Relaxed surfaces of YLa2O4Br (P4/mmm)

Miller indices refer to the conventional cell with roughly a = 4.0 Å, c = 9.4 Å. A slab's termination, or an adsorbate's site, needn't be the most stable one. Unless it was free, the lattice is the bulk crystal's, which may come from another functional.

A (001) slab (4 Br, 8 La, 16 O and 4 Y atoms), relaxed in r2SCAN:
32
Lattice="5.6763 0 0 0 5.6763 0 0 0 34.3765" pbc="T T F"
Br 0 0 8.138
La 2.838 0 10.071
La 0 2.838 10.071
O 1.432 1.432 11.142
O 4.244 1.432 11.142
O 1.432 4.244 11.142
O 4.244 4.244 11.142
Y 0 0 12.503
Y 2.838 2.838 12.504
O 1.416 1.416 13.865
O 4.26 1.416 13.865
O 1.416 4.26 13.865
O 4.26 4.26 13.865
La 2.838 0 14.934
La 0 2.838 14.934
Br 0 0 17.191
Br 2.838 2.838 17.186
La 2.838 0 19.443
La 0 2.838 19.443
O 1.422 1.422 20.511
O 4.254 1.422 20.511
O 1.422 4.254 20.511
O 4.254 4.254 20.511
Y 0 0 21.872
Y 2.838 2.838 21.873
O 1.406 1.406 23.235
O 4.27 1.406 23.235
O 1.406 4.27 23.235
O 4.27 4.27 23.235
La 2.838 0 24.306
La 0 2.838 24.306
Br 2.838 2.838 26.238

A (102) slab (4 Br, 8 La, 16 O and 4 Y atoms), relaxed in r2SCAN:
32
Lattice="4.0138 0 0 0 12.3372 0 0 0 26.5555" pbc="T T F"
O 0 9.266 7.915
O 2.007 6.261 8.098
La 2.007 10.104 8.524
La 2.007 4.103 8.644
Br 0 0.752 8.783
Y 0 7.088 8.932
O 0 4.792 9.383
O 2.007 8.395 9.808
O 2.007 3.519 10.86
O 0 6.868 11.183
La 2.007 1.371 11.611
Y 0 4.494 11.812
Br 0 10.67 11.807
La 2.007 7.683 11.978
O 0 2.185 12.358
O 2.007 5.545 12.706
O 2.007 0.847 13.849
O 0 4.208 14.197
La 2.007 11.047 14.577
Y 0 1.899 14.743
Br 0 8.06 14.749
La 2.007 5.022 14.945
O 0 11.862 15.373
O 2.007 2.874 15.696
O 2.007 10.335 16.748
O 0 1.6 17.172
Y 0 11.642 17.623
Br 0 5.641 17.772
La 2.007 2.29 17.912
La 2.007 8.625 18.031
O 2.007 0.131 18.457
O 0 9.464 18.641

A (112) slab (5 Br, 10 La, 20 O and 5 Y atoms), relaxed in r2SCAN:
40
Lattice="5.6763 0 0 0 10.9538 0 0 0 27.8683" pbc="T T F"
La 0 5.32 7.825
O 1.306 7.101 8.245
O 4.371 7.101 8.245
Br 0 0.774 9.334
O 1.427 4.479 9.392
O 4.249 4.479 9.392
Y 2.838 6.233 9.512
La 0 8.284 9.698
La 2.838 2.804 10.201
O 1.389 6.97 11.062
O 4.288 6.97 11.062
Y 0 5.022 11.677
Br 2.838 10.521 11.707
O 1.427 3.168 11.971
O 4.249 3.168 11.971
La 0 1.454 12.606
La 2.838 7.222 12.846
O 1.415 5.492 13.453
O 4.261 5.492 13.453
Y 2.838 3.6 13.934
Br 0 9.077 13.934
O 1.415 1.708 14.415
O 4.261 1.708 14.415
La 2.838 10.932 15.022
La 0 5.746 15.262
O 1.427 4.032 15.897
O 4.249 4.032 15.897
Y 0 2.178 16.192
Br 2.838 7.632 16.161
O 1.389 0.23 16.806
O 4.288 0.23 16.806
La 2.838 4.396 17.668
La 0 9.87 18.171
Y 2.838 0.967 18.357
O 1.427 2.721 18.476
O 4.249 2.721 18.476
Br 0 6.426 18.535
O 1.306 0.099 19.623
O 4.371 0.099 19.623
La 0 1.88 20.043

A (103) slab (10 Br, 20 La, 40 O and 10 Y atoms), relaxed in r2SCAN:
80
Lattice="8.0275 0 0 0 15.2564 0 0 0 27.9634" pbc="T T F"
Br 0 3.335 7.889
O 1.978 8.284 8.315
O 6.05 8.284 8.315
La 1.942 6.059 8.415
La 6.086 6.059 8.415
O 4.014 11.214 8.702
O 0 11.253 8.752
O 4.014 6.516 9.158
Y 0 8.942 9.331
Y 4.014 8.884 9.258
O 0 6.619 9.401
La 2.023 11.936 9.485
La 6.005 11.936 9.485
Br 4.014 14.751 10.328
O 2.04 4.953 10.433
O 5.988 4.953 10.433
O 2.021 10.012 10.42
O 6.007 10.012 10.42
Br 0 14.782 10.397
La 1.953 2.699 10.789
La 6.075 2.699 10.789
O 4.014 8.159 11.393
Y 4.014 5.709 11.531
O 0 8.287 11.506
O 4.014 3.279 11.562
Y 0 5.768 11.613
O 0 3.407 11.708
La 2.03 8.845 12.383
La 5.998 8.845 12.383
O 1.987 6.59 12.637
O 6.041 6.59 12.637
Br 0 11.819 12.828
Br 4.014 11.789 12.808
O 1.984 1.779 12.874
O 6.044 1.779 12.874
La 1.987 14.786 13.237
La 6.041 14.786 13.237
O 4.014 4.951 13.771
Y 4.014 2.567 13.94
O 0 5.001 13.906
Y 0 2.602 14.023
O 4.014 0.168 14.058
O 0 0.219 14.192
La 2.027 5.639 14.726
La 6 5.639 14.726
O 2.03 3.391 15.09
O 5.998 3.391 15.09
Br 4.014 8.607 15.135
Br 0 8.637 15.155
O 2.027 13.836 15.327
O 6.001 13.836 15.327
La 1.984 11.581 15.581
La 6.043 11.581 15.581
O 4.014 1.762 16.255
O 0 1.891 16.401
Y 0 14.717 16.432
Y 4.014 14.658 16.351
O 4.014 12.139 16.457
O 0 12.267 16.571
La 2.061 2.471 17.175
La 5.967 2.471 17.175
O 1.974 0.217 17.53
O 6.053 0.217 17.53
O 1.993 10.414 17.544
O 6.035 10.414 17.544
Br 4.014 5.643 17.566
Br 0 5.675 17.636
La 1.991 8.49 18.479
La 6.036 8.49 18.479
Y 4.014 11.484 18.632
O 4.014 13.807 18.563
Y 0 11.542 18.706
O 0 13.91 18.805
O 4.014 9.173 19.212
O 0 9.212 19.261
La 2.072 14.367 19.548
La 5.955 14.367 19.548
O 2.036 12.142 19.648
O 5.992 12.142 19.648
Br 4.014 1.835 20.074

A (203) slab (7 Br, 14 La, 28 O and 7 Y atoms), relaxed in r2SCAN with the first 19 atoms held:
56
Lattice="4.0138 0 0 0 22.2722 0 0 0 27.6741" pbc="T T F"
La 2.007 21.062 11.774
Y 0 17.932 12.149
La 2.007 14.803 12.523
O 0 7.942 12.885
O 2.007 19.078 12.885
Br 0 11.822 12.993
O 2.007 4.566 13.101
O 0 15.702 13.101
La 2.007 8.841 13.463
Y 0 5.711 13.837
La 2.007 2.581 14.211
O 2.007 6.856 14.573
O 0 17.993 14.573
Br 0 21.873 14.681
O 0 3.481 14.789
O 2.007 14.617 14.789
La 2.007 18.892 15.151
Y 0 15.762 15.525
La 2.007 12.633 15.9
O 0 21.742 7.393
La 2.007 0.401 7.824
O 2.007 18.995 8.219
Y 0 19.874 8.866
La 2.007 16.905 9.147
O 0 9.964 9.302
Br 0 2.41 9.52
O 2.007 21.428 9.54
Br 0 13.978 9.61
O 0 17.773 9.728
La 2.007 10.856 9.823
O 2.007 6.927 9.852
Y 0 7.881 10.583
La 2.007 4.908 10.736
O 0 20.165 11.146
O 2.007 9.239 11.205
O 0 5.684 11.408
O 2.007 16.826 11.394
Br 0 9.82 15.972
O 0 5.808 16.25
O 2.007 16.917 16.261
O 2.007 2.158 16.389
O 0 13.604 16.521
La 2.007 6.665 16.94
Y 0 3.682 17.103
O 2.007 4.538 17.738
O 0 15.95 17.94
Br 0 20.018 17.949
La 2.007 0.725 17.997
O 2.007 12.301 18.14
O 0 1.642 18.434
La 2.007 16.744 18.562
Y 0 13.749 18.795
Br 0 8.297 19.326
O 2.007 14.718 19.455
La 2.007 10.893 19.783
O 0 11.877 20.198

A (111) slab (8 Br, 16 La, 32 O and 8 Y atoms), relaxed in r2SCAN with the first 18 atoms held:
64
Lattice="10.1919 0 0 -3.1614 10.9036 0 0 0 26.505" pbc="T T F"
Y 7.03 4.993 11.894
Y 5.45 10.445 11.894
La -0.137 2.915 12.599
La -1.718 8.367 12.599
O 6.569 0.427 12.858
O 5.779 3.153 12.858
O 4.989 5.879 12.858
O 4.198 8.605 12.858
Br 2.725 0.79 13.252
Br 1.144 6.242 13.252
O 9.072 1.153 13.647
O 8.282 3.879 13.647
O 7.492 6.605 13.647
O 6.701 9.331 13.647
La 4.006 4.117 13.906
La 2.425 9.568 13.906
Y 7.03 2.038 14.611
Y 5.45 7.49 14.611
O 9.209 1.099 8.141
O 6.706 9.493 8.129
Br 4.021 1.117 8.227
O 8.411 4.064 8.169
La 6.261 4.734 8.238
O 7.639 6.54 8.161
La 4.582 10.289 8.278
La 0.868 0.237 9.161
La -0.738 5.774 9.286
Y 8.421 2.461 9.62
Y 6.714 7.894 9.579
O 5.469 6.056 9.937
O 7.218 0.632 10.117
O 6.433 3.408 10.111
O 4.729 8.827 10.06
Br 1 8.612 10.367
Br 2.583 3.894 10.761
O -0.301 1.346 10.89
O -1.136 4.18 10.921
O 8.15 6.78 10.916
O -2.748 9.572 10.889
La 5.401 1.61 11.182
La 3.788 7.009 11.229
La 0.081 0.023 15.276
La -1.532 5.422 15.323
O 5.911 0.252 15.589
O 5.005 2.851 15.584
O 4.17 5.686 15.615
O 3.456 8.363 15.616
Br 1.287 3.138 15.744
Br -0.293 9.324 16.138
O 7.628 3.624 16.394
O 6.843 6.4 16.388
O 6.171 9.109 16.445
O 8.591 0.976 16.568
Y 5.64 4.571 16.885
Y 4.186 10.042 16.926
La 4.607 1.258 17.219
La 3.001 6.794 17.344
La 6.318 7.647 18.227
O 6.422 0.492 18.344
La 7.8 2.298 18.267
O 5.65 2.968 18.335
Br -0.152 5.915 18.278
O 4.852 5.932 18.364
O 4.193 8.442 18.376

A (101) slab (6 Br, 12 La, 24 O and 6 Y atoms), relaxed in r2SCAN with the first 18 atoms held:
48
Lattice="8.0275 0 0 0 10.1919 0 0 0 26.7082" pbc="T T F"
Br 0 2.725 11.509
Br 4.014 2.725 11.509
O 0 9.072 12.046
O 4.014 9.072 12.046
La 2.007 10.055 12.467
La 6.021 10.055 12.467
O 2.007 5.779 12.818
O 6.021 5.779 12.818
Y 0 7.03 13.354
Y 4.014 7.03 13.354
O 2.007 8.282 13.89
O 6.021 8.282 13.89
La 2.007 4.006 14.242
La 6.021 4.006 14.242
O 0 4.989 14.663
O 4.014 4.989 14.663
Br 0 1.144 15.199
Br 4.014 1.144 15.199
Br 0 3.392 7.931
O 0 9.893 8.015
O 4.014 10.085 8.054
La 1.945 0.76 8.281
La 6.083 0.76 8.281
O 2.018 7.412 9.315
O 6.01 7.412 9.315
Y 0 8.407 9.836
Y 4.014 8.42 9.828
O 1.976 9.991 10.172
O 6.051 9.991 10.172
La 1.992 5.525 10.521
La 6.036 5.525 10.521
O 0 6.48 11.028
O 4.014 6.464 11.006
O 0 7.597 15.702
O 4.014 7.581 15.68
La 2.022 8.535 16.187
La 6.006 8.535 16.187
O 2.038 4.07 16.536
O 5.99 4.07 16.536
Y 0 5.641 16.88
Y 4.014 5.653 16.872
O 1.996 6.649 17.394
O 6.032 6.649 17.394
La 2.069 3.109 18.427
La 5.959 3.109 18.427
O 0 3.976 18.654
O 4.014 4.168 18.693
Br 4.014 0.477 18.777
